Relaxed structures from a DFT study of a free-standing (-111) film of 6 cation layers cut from monoclinic (P21/c) ZrO2; bare, doped with 2 N for O and 1 O vacancy per 44 Å² cell

They can include metastable forms, forms that only their symmetry keeps from distorting, and reference structures, such as a clean host or a free molecule. Many lattices were held, and may come from another functional. Learned potentials proposed many of the starting structures, and made any amorphous part.

A film (2 N, 45 O and 24 Zr atoms), relaxed in r2SCAN+rVV10:
71
Lattice="6.7597 0 0 3.2553 6.5656 0 0 0 32" pbc="T T F"
O 8.558 4.438 7.021
O 5.571 3.567 7.457
O 0.297 0.209 7.554
O 3.401 2.39 7.905
Zr 3.568 4.521 7.903
O 4.038 0.014 8.194
Zr 5.414 1.61 8.171
Zr 7.186 4.512 8.447
Zr 2.083 0.901 8.451
O 7.378 2.35 8.965
O 5.178 5.475 9.164
O 2.382 4.61 9.516
O 5.156 1.919 10.141
O 2.369 1.18 10.53
O 6.929 4.307 10.751
Zr 7.137 2.113 11.078
O 0.178 0.058 11.206
Zr 5.405 5.683 11.313
Zr 8.883 5.058 11.505
O 4.091 4.141 11.651
Zr 3.87 2.11 11.776
O 7.372 6.475 12.086
O 1.898 3.017 12.286
O 5.821 2.234 12.653
O 5.182 6.138 13.34
O 9.122 5.318 13.717
O 3.642 1.888 13.919
Zr 7.133 6.238 14.241
O 6.93 4.199 14.369
Zr 2.134 3.304 14.503
Zr 5.624 2.631 14.668
O 7.582 1.739 14.789
Zr 3.875 6.266 14.921
O 4.121 4.051 15.252
O 5.392 0.618 15.451
O 5.833 6.377 15.834
O 1.925 3.71 16.498
O 5.871 2.907 16.89
O 3.642 6.042 17.085
Zr 3.89 3.832 17.402
O 3.685 1.789 17.566
Zr 5.637 0.888 17.688
Zr 2.373 0.221 17.838
O 7.582 5.886 17.952
Zr 7.381 3.851 18.09
O 0.866 1.637 18.422
O 5.392 4.773 18.635
O 2.577 3.973 18.964
O 5.46 1.219 19.715
O 2.598 0.486 20.072
O 7.147 3.605 20.243
Zr 7.388 1.394 20.566
O 3.691 5.932 20.792
Zr 5.624 5.02 20.85
Zr 2.366 4.346 20.979
O 4.327 3.443 21.06
Zr 4.121 1.412 21.333
O 7.59 5.762 21.546
O 2.125 2.316 21.808
O 6.16 1.665 22.243
O 5.47 5.303 22.971
N 2.548 4.572 23.132
N 3.92 1.157 23.459
Zr 7.518 5.523 23.667
Zr 2.41 2.516 23.924
Zr 5.834 1.874 24.215
Zr 3.922 5.381 24.305
O 7.147 3.565 24.418
O 1.084 0.997 24.461
O 4.128 3.418 24.961
O 8.902 6.413 24.979

A film (2 N, 45 O and 24 Zr atoms), relaxed in r2SCAN+rVV10:
71
Lattice="6.7597 0 0 3.2553 6.5656 0 0 0 31.9" pbc="T T F"
O 8.569 4.462 6.994
O 5.582 3.597 7.431
O 0.31 0.241 7.528
O 3.412 2.428 7.904
Zr 3.577 4.554 7.877
Zr 5.424 1.642 8.149
O 4.045 0.046 8.151
Zr 2.094 0.932 8.428
Zr 7.196 4.545 8.422
O 7.388 2.381 8.943
O 5.192 5.506 9.14
O 2.389 4.656 9.489
O 5.169 1.941 10.121
O 2.38 1.208 10.507
O 6.94 4.335 10.728
Zr 7.148 2.14 11.056
O 0.191 0.085 11.184
Zr 5.417 5.712 11.287
Zr 8.895 5.086 11.483
O 4.103 4.168 11.622
Zr 3.883 2.138 11.754
O 7.384 6.503 12.061
O 1.91 3.045 12.263
O 5.833 2.258 12.631
O 5.194 6.169 13.315
O 9.135 5.348 13.692
O 3.653 1.916 13.898
Zr 7.146 6.266 14.217
O 6.94 4.226 14.335
Zr 2.144 3.333 14.48
Zr 5.635 2.662 14.645
O 7.596 1.768 14.775
Zr 3.889 6.294 14.895
O 4.131 4.081 15.225
O 5.405 0.647 15.428
O 5.847 6.395 15.811
O 1.931 3.757 16.472
O 5.885 2.941 16.862
O 3.654 6.078 17.06
Zr 3.901 3.867 17.376
O 3.694 1.822 17.517
Zr 5.652 0.923 17.652
Zr 2.381 0.259 17.813
O 7.598 5.927 17.946
Zr 7.391 3.888 18.069
O 0.87 1.673 18.407
O 5.405 4.809 18.604
O 2.589 3.993 18.936
O 5.458 1.299 19.679
O 2.615 0.535 20.029
O 7.159 3.654 20.23
Zr 7.397 1.451 20.561
O 3.7 5.989 20.741
Zr 5.641 5.079 20.827
O 4.34 3.5 21.029
Zr 2.378 4.399 20.955
Zr 4.135 1.473 21.252
O 7.608 5.833 21.505
O 2.157 2.346 21.776
O 6.118 1.706 22.225
O 5.503 5.374 22.922
N 2.55 4.626 23.086
O 3.897 1.148 23.357
Zr 7.548 5.537 23.637
Zr 2.424 2.6 23.939
Zr 5.83 1.969 24.23
Zr 3.957 5.404 24.277
O 7.229 3.593 24.365
O 1.131 1.047 24.518
N 4.196 3.387 24.851
O 8.853 6.503 24.906

A film (2 N, 45 O and 24 Zr atoms), relaxed in r2SCAN+rVV10:
71
Lattice="6.7597 0 0 3.2553 6.5656 0 0 0 31.9" pbc="T T F"
O 8.555 4.46 6.978
O 5.569 3.591 7.414
O 0.295 0.23 7.511
O 3.398 2.412 7.861
Zr 3.566 4.544 7.859
Zr 5.411 1.634 8.128
O 4.036 0.037 8.154
Zr 2.08 0.924 8.408
Zr 7.184 4.535 8.406
O 7.375 2.372 8.922
O 5.176 5.497 9.122
O 2.381 4.63 9.474
O 5.153 1.944 10.098
O 2.366 1.203 10.487
O 6.927 4.329 10.708
Zr 7.135 2.135 11.035
O 0.176 0.079 11.16
Zr 5.403 5.706 11.267
Zr 8.881 5.08 11.463
O 4.091 4.164 11.612
Zr 3.868 2.134 11.733
O 7.37 6.498 12.04
O 1.896 3.039 12.244
O 5.819 2.25 12.61
O 5.181 6.169 13.294
O 9.12 5.344 13.673
O 3.64 1.912 13.877
Zr 7.133 6.263 14.195
O 6.926 4.223 14.312
Zr 2.13 3.329 14.463
Zr 5.62 2.661 14.623
O 7.581 1.765 14.757
Zr 3.876 6.289 14.873
O 4.116 4.077 15.206
O 5.391 0.644 15.406
O 5.835 6.39 15.79
O 1.916 3.757 16.454
O 5.871 2.939 16.841
O 3.642 6.072 17.037
Zr 3.887 3.863 17.361
O 3.681 1.818 17.499
Zr 5.641 0.92 17.621
Zr 2.37 0.249 17.792
O 7.588 5.924 17.925
Zr 7.373 3.887 18.051
O 0.861 1.669 18.378
O 5.392 4.805 18.586
O 2.574 3.984 18.923
O 5.45 1.298 19.647
O 2.604 0.531 20.014
O 7.143 3.655 20.216
Zr 7.39 1.443 20.525
O 3.692 5.981 20.717
Zr 5.629 5.075 20.846
Zr 2.359 4.409 20.934
O 4.328 3.492 21.023
Zr 4.131 1.463 21.216
O 7.604 5.841 21.498
O 2.133 2.345 21.756
O 6.122 1.662 22.185
O 5.481 5.361 22.932
N 2.555 4.603 23.067
O 3.9 1.214 23.333
Zr 7.551 5.53 23.663
Zr 2.388 2.603 23.867
Zr 5.85 1.87 24.188
Zr 3.889 5.456 24.296
O 1.152 1.029 24.35
O 7.235 3.557 24.396
O 4.122 3.386 24.857
N 8.875 6.492 24.922

A film (2 N, 45 O and 24 Zr atoms), relaxed in r2SCAN+rVV10:
71
Lattice="6.7597 0 0 3.2553 6.5656 0 0 0 32.2" pbc="T T F"
O 8.524 4.38 6.981
O 5.538 3.51 7.416
O 0.263 0.15 7.52
O 3.367 2.333 7.872
Zr 3.535 4.463 7.865
Zr 5.381 1.554 8.135
O 7.261 6.522 8.162
Zr 2.049 0.844 8.415
Zr 7.153 4.454 8.409
O 7.343 2.293 8.927
O 5.145 5.416 9.126
O 2.349 4.548 9.479
O 5.122 1.867 10.105
O 2.334 1.125 10.493
O 6.895 4.248 10.714
Zr 7.102 2.055 11.043
O 3.398 6.564 11.159
Zr 5.372 5.626 11.271
Zr 8.849 5.001 11.466
O 4.06 4.085 11.62
Zr 3.838 2.054 11.738
O 7.338 6.418 12.041
O 1.865 2.959 12.251
O 5.789 2.165 12.62
O 5.145 6.101 13.293
O 9.088 5.266 13.674
O 3.606 1.835 13.882
Zr 7.101 6.184 14.196
O 6.896 4.141 14.309
Zr 2.1 3.25 14.464
Zr 5.585 2.585 14.634
O 7.555 1.69 14.78
Zr 3.84 6.211 14.875
O 4.08 4.002 15.212
O 5.355 0.566 15.406
O 5.803 6.288 15.785
O 1.886 3.7 16.463
O 5.843 2.863 16.843
O 3.605 6.018 17.042
Zr 3.84 3.791 17.379
O 3.632 1.747 17.463
Zr 5.601 0.857 17.638
Zr 2.323 0.183 17.775
Zr 7.349 3.814 18.038
O 7.546 5.859 17.952
O 0.833 1.609 18.408
O 5.344 4.715 18.576
O 2.581 3.96 18.979
O 5.388 1.335 19.632
O 2.54 0.42 19.94
O 7.07 3.583 20.16
Zr 7.41 1.438 20.558
Zr 5.684 5.07 20.779
O 3.671 5.902 20.791
Zr 8.939 4.47 20.993
Zr 4.087 1.206 21.237
N 2.352 2.432 21.6
N 7.45 5.762 21.585
O 5.92 1.932 22.047
O 5.301 4.919 22.752
O 2.46 4.573 23.128
O 3.863 1.052 23.38
Zr 2.365 2.536 23.731
O 0.993 0.938 23.793
Zr 7.279 5.469 23.868
Zr 5.794 1.854 24.084
Zr 4.097 5.454 24.325
O 7.248 3.381 24.358
O 4.133 3.239 24.689
O 8.931 6.47 24.855
O 5.833 5.702 25.219

A film (2 N, 45 O and 24 Zr atoms), relaxed in r2SCAN+rVV10:
71
Lattice="6.7597 0 0 3.2553 6.5656 0 0 0 32.3" pbc="T T F"
O 8.543 4.399 6.996
O 5.557 3.529 7.432
O 0.282 0.174 7.537
O 3.386 2.358 7.897
Zr 3.553 4.485 7.88
Zr 5.4 1.575 8.154
O 7.277 6.545 8.167
Zr 2.069 0.866 8.432
Zr 7.171 4.477 8.423
O 7.364 2.315 8.946
O 5.165 5.438 9.14
O 2.365 4.582 9.491
O 5.144 1.879 10.125
O 2.355 1.142 10.51
O 6.916 4.269 10.729
Zr 7.123 2.075 11.061
O 0.166 0.02 11.188
Zr 5.394 5.645 11.286
Zr 8.872 5.016 11.482
O 4.079 4.102 11.622
Zr 3.857 2.075 11.759
O 7.363 6.437 12.06
O 1.885 2.979 12.268
O 5.808 2.198 12.638
O 5.174 6.099 13.31
O 9.11 5.279 13.694
O 3.628 1.85 13.901
Zr 7.127 6.201 14.209
O 6.924 4.16 14.357
Zr 2.121 3.266 14.499
Zr 5.611 2.597 14.653
O 7.572 1.7 14.777
Zr 3.862 6.226 14.886
O 4.112 4.017 15.225
O 5.376 0.582 15.427
O 5.824 6.328 15.796
O 1.927 3.661 16.5
O 5.861 2.865 16.882
O 3.625 6.021 17.04
Zr 3.868 3.791 17.383
O 3.67 1.745 17.514
Zr 5.625 0.849 17.654
Zr 2.353 0.185 17.777
O 7.575 5.855 17.951
Zr 7.358 3.812 18.109
O 0.86 1.586 18.43
O 5.35 4.756 18.587
O 2.646 3.956 19.008
O 5.416 1.282 19.681
O 2.614 0.427 19.992
N 7.089 3.615 20.237
Zr 7.436 1.493 20.559
Zr 5.688 5.091 20.769
O 3.688 5.876 20.81
Zr 8.944 4.416 20.975
Zr 4.139 1.236 21.279
N 2.464 2.453 21.64
O 7.51 5.803 21.635
O 5.961 1.876 22.118
O 5.417 5.004 22.801
O 2.454 4.592 23.17
O 3.887 1.017 23.423
Zr 2.407 2.548 23.764
O 1.042 0.943 23.864
Zr 7.289 5.461 23.989
Zr 5.831 1.842 24.139
Zr 4.122 5.465 24.329
O 7.282 3.372 24.421
O 4.176 3.242 24.691
O 8.966 6.472 24.927
O 5.844 5.664 25.304

A film (2 N, 45 O and 24 Zr atoms), relaxed in r2SCAN+rVV10:
71
Lattice="6.7597 0 0 3.2553 6.5656 0 0 0 32.3" pbc="T T F"
O 8.526 4.459 7.013
O 5.533 3.605 7.453
O 0.259 0.263 7.556
Zr 3.529 4.574 7.906
O 3.364 2.463 7.993
O 3.978 0.065 8.112
Zr 5.374 1.656 8.177
Zr 7.147 4.568 8.435
Zr 2.043 0.946 8.456
O 7.341 2.401 8.978
O 5.143 5.523 9.162
O 9.079 4.742 9.501
O 5.13 1.894 10.154
O 2.332 1.203 10.541
O 6.893 4.347 10.75
Zr 7.098 2.147 11.087
O 0.153 0.101 11.289
Zr 5.37 5.713 11.32
Zr 8.847 5.087 11.508
O 4.036 4.163 11.57
Zr 3.836 2.145 11.782
O 7.341 6.502 12.112
O 1.861 3.052 12.292
O 5.772 2.35 12.649
O 5.168 6.04 13.363
O 9.087 5.307 13.736
O 3.611 1.901 13.915
Zr 7.101 6.242 14.254
Zr 2.106 3.301 14.525
O 6.921 4.221 14.536
O 7.528 1.728 14.684
Zr 5.592 2.632 14.686
Zr 3.845 6.268 14.931
O 4.094 4.044 15.292
O 5.356 0.626 15.463
O 5.781 6.531 15.821
O 1.958 3.488 16.556
O 5.818 2.835 16.92
O 3.618 5.997 17.065
Zr 3.859 3.776 17.451
Zr 5.614 0.825 17.716
Zr 2.331 0.169 17.838
O 7.517 5.825 17.776
O 3.683 1.763 17.885
Zr 7.378 3.812 18.098
O 0.827 1.578 18.416
O 5.384 4.73 18.621
O 2.586 4.204 19.018
O 5.493 0.811 19.79
O 2.358 0.258 20.124
N 7.164 3.486 20.22
Zr 7.358 1.499 20.588
Zr 5.725 4.827 20.813
O 4.291 3.401 20.982
Zr 2.247 4.149 21.087
Zr 4.05 1.259 21.31
O 7.554 5.661 21.646
N 2.155 2.223 21.831
O 6.034 1.477 22.208
O 5.213 5.442 22.727
O 2.553 4.538 23.18
O 3.861 1.044 23.405
Zr 2.362 2.506 23.884
Zr 7.303 5.487 23.903
O 7.156 3.416 24.071
Zr 5.797 1.82 24.197
Zr 4.132 5.478 24.412
O 1.035 1.046 24.5
O 4.195 3.215 24.753
O 8.895 6.402 24.908
O 5.91 5.536 25.287

A film (2 N, 45 O and 24 Zr atoms), relaxed in r2SCAN+rVV10:
71
Lattice="6.7597 0 0 3.2553 6.5656 0 0 0 32.3" pbc="T T F"
O 8.632 4.41 6.999
O 5.625 3.599 7.44
O 0.361 0.268 7.522
Zr 3.614 4.587 7.913
O 4.042 0.077 7.965
O 3.477 2.5 8.128
Zr 5.476 1.655 8.153
Zr 2.146 0.945 8.418
Zr 7.249 4.583 8.41
O 7.442 2.404 8.953
O 5.25 5.53 9.145
O 9.135 4.898 9.471
O 5.281 1.76 10.15
O 2.393 1.162 10.503
O 6.99 4.304 10.726
Zr 7.204 2.113 11.059
Zr 5.451 5.672 11.286
O 4.09 4.124 11.405
O 0.268 0.09 11.511
Zr 8.911 5.05 11.548
Zr 3.948 2.12 11.729
O 7.381 6.488 12.021
O 1.979 2.972 12.257
O 5.917 2.537 12.648
O 5.323 5.685 13.408
N 8.926 5.143 13.825
N 3.772 1.801 13.87
Zr 7.171 6.332 14.188
Zr 2.307 3.148 14.465
O 7.58 1.697 14.646
Zr 5.574 2.482 14.663
Zr 3.86 6.123 14.866
O 4.193 3.976 15.279
O 5.455 0.59 15.496
O 5.897 6.213 15.818
O 1.924 3.612 16.466
O 5.923 2.855 16.864
O 3.674 5.962 17.029
Zr 3.915 3.761 17.416
O 3.724 1.714 17.503
Zr 5.692 0.822 17.66
Zr 2.416 0.144 17.792
O 7.637 5.826 17.98
Zr 7.429 3.783 18.074
O 0.903 1.552 18.396
O 5.427 4.709 18.602
O 2.615 3.877 18.981
O 5.483 1.246 19.671
O 2.648 0.445 20.031
O 7.188 3.55 20.235
Zr 0.677 1.35 20.544
O 3.704 5.885 20.665
Zr 5.678 4.971 20.812
Zr 2.393 4.344 21.014
O 4.365 3.407 21.116
Zr 4.167 1.349 21.241
O 7.632 5.72 21.57
O 2.177 2.28 21.791
O 6.15 1.54 22.18
O 5.421 5.412 22.803
O 2.622 4.551 23.156
O 3.929 1.109 23.357
Zr 2.464 2.557 23.87
Zr 7.376 5.512 23.875
Zr 5.894 1.848 24.149
O 7.271 3.444 24.133
O 1.147 1.066 24.408
Zr 4.235 5.503 24.417
O 4.25 3.253 24.763
O 8.991 6.457 24.867
O 6.004 5.589 25.301

A film (2 N, 45 O and 24 Zr atoms), relaxed in r2SCAN+rVV10:
71
Lattice="6.7597 0 0 3.2553 6.5656 0 0 0 32.3" pbc="T T F"
O 8.585 4.487 6.99
O 5.602 3.607 7.425
O 0.323 0.253 7.531
O 3.431 2.423 7.863
Zr 3.598 4.556 7.872
Zr 5.449 1.649 8.143
O 4.076 0.055 8.198
Zr 2.111 0.943 8.429
Zr 7.214 4.552 8.419
O 7.406 2.394 8.942
O 5.202 5.515 9.136
O 2.418 4.616 9.485
O 5.184 1.981 10.115
O 2.405 1.224 10.505
O 6.959 4.371 10.725
O 0.195 0.103 11.144
Zr 7.161 2.161 11.061
Zr 5.428 5.739 11.296
Zr 8.903 5.105 11.464
O 4.116 4.195 11.645
Zr 3.906 2.16 11.735
O 7.411 6.534 12.086
O 1.913 3.044 12.269
O 5.881 2.32 12.647
O 5.192 6.279 13.299
O 9.129 5.324 13.624
O 3.634 1.938 13.856
Zr 7.224 6.352 14.239
Zr 2.252 3.434 14.471
O 7.003 4.219 14.464
Zr 5.519 2.772 14.667
Zr 3.917 6.147 14.92
N 5.666 0.771 15.289
N 4.056 4.118 15.259
O 2.518 0.206 15.716
O 1.892 3.374 16.464
O 5.863 2.933 16.868
O 3.705 6.009 17.099
Zr 3.883 3.802 17.413
Zr 5.681 0.879 17.563
O 7.579 5.836 17.61
O 3.743 1.781 17.701
Zr 2.401 0.211 17.804
Zr 7.389 3.832 18.069
O 0.872 1.615 18.397
O 5.444 4.767 18.598
O 2.535 4.1 18.938
O 5.483 1.07 19.659
O 2.622 0.424 20.014
O 7.157 3.54 20.205
Zr 7.396 1.328 20.522
Zr 5.65 4.953 20.816
O 3.715 5.882 20.805
O 4.319 3.367 20.963
Zr 2.365 4.329 21.002
Zr 4.157 1.327 21.213
O 7.601 5.691 21.57
O 2.156 2.273 21.767
O 6.104 1.617 22.15
O 5.432 5.225 22.833
O 2.59 4.501 23.155
O 3.905 1.057 23.328
Zr 2.439 2.509 23.852
Zr 7.351 5.452 23.891
Zr 5.869 1.802 24.134
O 7.277 3.389 24.245
O 1.115 0.979 24.266
Zr 4.21 5.442 24.415
O 4.222 3.192 24.761
O 8.966 6.422 24.866
O 5.969 5.581 25.31

A film (2 N, 45 O and 24 Zr atoms), relaxed in r2SCAN+rVV10:
71
Lattice="6.7597 0 0 3.2553 6.5656 0 0 0 32.3" pbc="T T F"
O 8.582 4.414 6.998
O 5.569 3.606 7.43
O 0.31 0.279 7.525
Zr 3.569 4.598 7.9
O 3.984 0.088 7.959
Zr 5.422 1.66 8.16
O 3.426 2.516 8.16
Zr 2.091 0.954 8.439
Zr 7.182 4.591 8.402
O 7.389 2.415 8.961
O 5.194 5.54 9.145
O 9.078 4.93 9.455
O 5.231 1.751 10.154
O 2.346 1.164 10.534
O 6.935 4.319 10.707
Zr 7.144 2.12 11.081
Zr 5.41 5.679 11.322
O 4.041 4.129 11.397
O 0.215 0.089 11.504
Zr 8.868 5.062 11.477
Zr 3.903 2.128 11.74
O 7.368 6.476 12.051
O 1.919 3.031 12.26
O 5.859 2.511 12.645
O 5.254 5.723 13.404
O 8.891 5.125 13.772
N 3.69 1.815 13.859
Zr 7.137 6.383 14.226
Zr 2.267 3.147 14.464
O 7.585 1.737 14.631
Zr 5.547 2.441 14.716
Zr 3.843 6.166 14.938
O 4.118 3.995 15.274
N 5.451 0.548 15.453
O 5.823 6.288 15.817
O 1.85 3.688 16.435
O 5.867 2.891 16.859
O 3.663 5.965 17.083
Zr 3.862 3.779 17.423
O 3.655 1.739 17.492
Zr 5.636 0.824 17.617
Zr 2.366 0.171 17.838
O 7.576 5.847 18.005
Zr 7.368 3.803 18.081
O 0.845 1.584 18.387
O 5.381 4.71 18.616
O 2.556 3.882 18.979
O 5.418 1.29 19.668
O 2.583 0.465 20.031
O 7.133 3.574 20.244
Zr 7.362 1.373 20.541
O 3.64 5.904 20.648
Zr 5.615 4.988 20.821
Zr 2.331 4.366 21.017
O 4.304 3.433 21.136
Zr 4.111 1.371 21.236
O 7.569 5.745 21.57
O 2.115 2.3 21.788
O 6.091 1.552 22.182
O 5.354 5.456 22.804
O 2.56 4.579 23.155
O 3.869 1.136 23.359
Zr 2.401 2.582 23.864
Zr 7.316 5.543 23.875
O 7.203 3.473 24.111
Zr 5.83 1.876 24.151
O 1.084 1.099 24.422
Zr 4.173 5.531 24.42
O 4.187 3.281 24.761
O 8.93 6.483 24.869
O 5.944 5.611 25.302
